Relaxed surfaces of HfN4Si2 (P-3m1)

Miller indices refer to the conventional cell with roughly a = 3.0 Å, c = 10.1 Å. A slab's termination, or an adsorbate's site, needn't be the most stable one. Unless it was free, the lattice is the bulk crystal's, which may come from another functional.

A (0001) slab (2 Hf, 8 N and 4 Si atoms), relaxed in r2SCAN:
14
Lattice="3.0311 0 0 -1.5155 2.625 0 0 0 31.6471" pbc="T T F"
N 0 1.75 7.501
Si 1.516 0.875 7.964
N 1.516 0.875 9.704
Hf 0 0 10.918
N 0 1.75 12.133
Si 0 1.75 13.873
N 1.516 0.875 14.333
N 0 1.75 17.314
Si 1.516 0.875 17.774
N 1.516 0.875 19.514
Hf 0 0 20.729
N 0 1.75 21.943
Si 0 1.75 23.683
N 1.516 0.875 24.147
